Relaxed structures: NiCr2Te4

In NiCr2Te4, one Cr atom in 8 was replaced by Mg, Mn or Ge. All runs used one cell of 28 atoms, in which the atoms and the lattice relaxed.

NiCr2Te4 (I41/amd), spin-polarized, relaxed in PBEsol:
{"group": "I4_1/amd", "origin": 2, "cell": {"a": 7.679, "c": 10.882}, "sites": [["Cr", "8d", 0, 0, 0.5], ["Ni", "4a", 0, 0.25, 0.875], ["Te", "16h", 0, 0.0078, 0.2544]]}

Mg substituting for Cr in NiCr2Te4 (I41/amd), 1 in 8, spin-polarized, relaxed in PBEsol:
{"group": "P2/m", "cell": {"a": 7.752, "b": 7.723, "c": 10.899, "beta": 90.28}, "sites": [["Cr", "1a", 0, 0, 0], ["Cr", "1f", 0, 0.5, 0.5], ["Cr", "1h", 0.5, 0.5, 0.5], ["Cr", "4o", 0.2459, 0.2534, 0.2541], ["Mg", "1d", 0.5, 0, 0], ["Ni", "2m", 0.251, 0, 0.6257], ["Ni", "2n", 0.2523, 0.5, 0.8748], ["Te", "2m", 0.0085, 0, 0.2475], ["Te", "2m", 0.4786, 0, 0.2636], ["Te", "2n", 0.0037, 0.5, 0.2566], ["Te", "2n", 0.4894, 0.5, 0.2554], ["Te", "4o", 0.2336, 0.2526, 0.0107], ["Te", "4o", 0.249, 0.2613, 0.4998]]}

Mg substituting for Cr in NiCr2Te4 (I41/amd), 1 in 8, spin-polarized, relaxed in r2SCAN (doubtful):
{"group": "P2/m", "cell": {"a": 7.954, "b": 7.903, "c": 11.13, "beta": 90.32}, "sites": [["Cr", "1a", 0, 0, 0], ["Cr", "1f", 0, 0.5, 0.5], ["Cr", "1h", 0.5, 0.5, 0.5], ["Cr", "4o", 0.246, 0.2513, 0.2531], ["Mg", "1d", 0.5, 0, 0], ["Ni", "2m", 0.252, 0, 0.6258], ["Ni", "2n", 0.2505, 0.5, 0.8746], ["Te", "2m", 0.0102, 0, 0.2474], ["Te", "2m", 0.4808, 0, 0.2605], ["Te", "2n", 0.0081, 0.5, 0.2559], ["Te", "2n", 0.4874, 0.5, 0.2554], ["Te", "4o", 0.2376, 0.2486, 0.0086], ["Te", "4o", 0.2489, 0.2622, 0.4986]]}

Mn substituting for Cr in NiCr2Te4 (I41/amd), 1 in 8, spin-polarized, relaxed in PBEsol:
{"group": "P2/m", "cell": {"a": 7.682, "b": 7.662, "c": 10.877, "beta": 90.07}, "sites": [["Cr", "1a", 0, 0, 0], ["Cr", "1f", 0, 0.5, 0.5], ["Cr", "1h", 0.5, 0.5, 0.5], ["Cr", "4o", 0.2497, 0.2509, 0.2503], ["Mn", "1d", 0.5, 0, 0], ["Ni", "2m", 0.2507, 0, 0.6265], ["Ni", "2n", 0.2516, 0.5, 0.8756], ["Te", "2m", 0.008, 0, 0.2455], ["Te", "2m", 0.4918, 0, 0.2448], ["Te", "2n", 0.0068, 0.5, 0.2538], ["Te", "2n", 0.4922, 0.5, 0.2548], ["Te", "4o", 0.2502, 0.2571, 0.4958], ["Te", "4o", 0.2503, 0.242, 0.0047]]}

Mn substituting for Cr in NiCr2Te4 (I41/amd), 1 in 8, spin-polarized, relaxed in r2SCAN (doubtful):
{"group": "P2/m", "cell": {"a": 7.853, "b": 7.832, "c": 11.136, "beta": 90.19}, "sites": [["Cr", "1a", 0, 0, 0], ["Cr", "1f", 0, 0.5, 0.5], ["Cr", "1h", 0.5, 0.5, 0.5], ["Cr", "4o", 0.2488, 0.2507, 0.2507], ["Mn", "1d", 0.5, 0, 0], ["Ni", "2m", 0.2508, 0, 0.6262], ["Ni", "2n", 0.252, 0.5, 0.8755], ["Te", "2m", 0.0079, 0, 0.2454], ["Te", "2m", 0.4906, 0, 0.2473], ["Te", "2n", 0.0066, 0.5, 0.2547], ["Te", "2n", 0.4916, 0.5, 0.2557], ["Te", "4o", 0.2475, 0.2441, 0.0056], ["Te", "4o", 0.2501, 0.2574, 0.4955]]}

Ge substituting for Cr in NiCr2Te4 (I41/amd), 1 in 8, spin-polarized, relaxed in PBEsol:
{"group": "P2/m", "cell": {"a": 7.777, "b": 7.657, "c": 10.875, "beta": 90.85}, "sites": [["Cr", "1a", 0, 0, 0], ["Cr", "1f", 0, 0.5, 0.5], ["Cr", "1h", 0.5, 0.5, 0.5], ["Cr", "4o", 0.243, 0.2556, 0.2549], ["Ge", "1d", 0.5, 0, 0], ["Ni", "2m", 0.2539, 0, 0.6297], ["Ni", "2n", 0.259, 0.5, 0.8759], ["Te", "2m", 0.006, 0, 0.2476], ["Te", "2m", 0.4748, 0, 0.2597], ["Te", "2n", 0.0018, 0.5, 0.7443], ["Te", "2n", 0.4877, 0.5, 0.2554], ["Te", "4o", 0.2356, 0.2489, 0.0104], ["Te", "4o", 0.2492, 0.2601, 0.5005]]}

Ge substituting for Cr in NiCr2Te4 (I41/amd), 1 in 8, spin-polarized, relaxed in r2SCAN (doubtful):
{"group": "P2/m", "cell": {"a": 7.913, "b": 7.846, "c": 11.116, "beta": 90.53}, "sites": [["Cr", "1a", 0, 0, 0], ["Cr", "1f", 0, 0.5, 0.5], ["Cr", "1h", 0.5, 0.5, 0.5], ["Cr", "4o", 0.245, 0.2523, 0.2531], ["Ge", "1d", 0.5, 0, 0], ["Ni", "2m", 0.2528, 0, 0.6276], ["Ni", "2n", 0.2563, 0.5, 0.8755], ["Te", "2m", 0.0069, 0, 0.2476], ["Te", "2m", 0.4822, 0, 0.2553], ["Te", "2n", 0.0031, 0.5, 0.2552], ["Te", "2n", 0.4881, 0.5, 0.2559], ["Te", "4o", 0.2401, 0.2469, 0.0076], ["Te", "4o", 0.2494, 0.2595, 0.4983]]}
